Relaxed crystal structures

Na2GeS3 (P21/c), relaxed in r2SCAN+rVV10:
{"group": "P2_1/c", "cell": {"a": 6.795, "b": 15.196, "c": 5.779, "beta": 113.66}, "sites": [["Na", "4e", 0.0558, 0.1657, 0.0177], ["Na", "4e", 0.276, 0.5304, 0.165], ["Ge", "4e", 0.457, 0.1696, 0.6479], ["S", "4e", 0.1167, 0.1443, 0.5482], ["S", "4e", 0.3196, 0.5636, 0.6714], ["S", "4e", 0.4705, 0.6924, 0.1983]]}

RbGaGeAs4 (Pnma), relaxed in r2SCAN+rVV10:
{"group": "Pnma", "cell": {"a": 9.94, "b": 3.83, "c": 18.798}, "sites": [["Rb", "4c", 0.228, 0.25, 0.0406], ["As", "4c", 0.0141, 0.25, 0.6458], ["Ga", "4c", 0.3211, 0.25, 0.3447], ["Ge", "4c", 0.4015, 0.25, 0.7319], ["As", "4c", 0.0388, 0.25, 0.8756], ["As", "4c", 0.1063, 0.25, 0.4116], ["As", "4c", 0.2506, 0.25, 0.221]]}

K2GeSe3 (P-1), relaxed in r2SCAN+rVV10:
{"group": "P-1", "cell": {"a": 6.811, "b": 7.371, "c": 8.497, "alpha": 74.47, "beta": 72.64, "gamma": 66.77}, "sites": [["K", "2i", 0.1004, 0.2023, 0.1176], ["K", "2i", 0.3563, 0.5368, 0.3146], ["Ge", "2i", 0.3594, 0.0596, 0.6872], ["Se", "2i", 0.1564, 0.3874, 0.716], ["Se", "2i", 0.2761, 0.9552, 0.4705], ["Se", "2i", 0.3708, 0.8132, 0.921]]}
